Relaxed crystal structures

Cr7Tc (R-3m), relaxed in r2SCAN:
{"group": "R-3m", "cell": {"a": 8.355, "c": 10.242}, "sites": [["Cr", "6c", 0, 0, 0.1235], ["Cr", "18h", 0.166, 0.834, 0.958], ["Cr", "18h", 0.1658, 0.8342, 0.2078], ["Tc", "6c", 0, 0, 0.374]]}

Cr3B2 (P4/mbm), relaxed in PBEsol:
{"group": "P4/mbm", "cell": {"a": 5.523, "c": 2.85}, "sites": [["Cr", "2a", 0, 0, 0], ["Cr", "4h", 0.1751, 0.6751, 0.5], ["B", "4g", 0.3839, 0.8839, 0]]}

Cr5Si (Cmmm), relaxed in r2SCAN:
{"group": "Cmmm", "cell": {"a": 4.105, "b": 8.723, "c": 4.113}, "sites": [["Cr", "2a", 0, 0, 0], ["Cr", "4i", 0, 0.3323, 0], ["Cr", "4j", 0, 0.1706, 0.5], ["Si", "2c", 0.5, 0, 0.5]]}
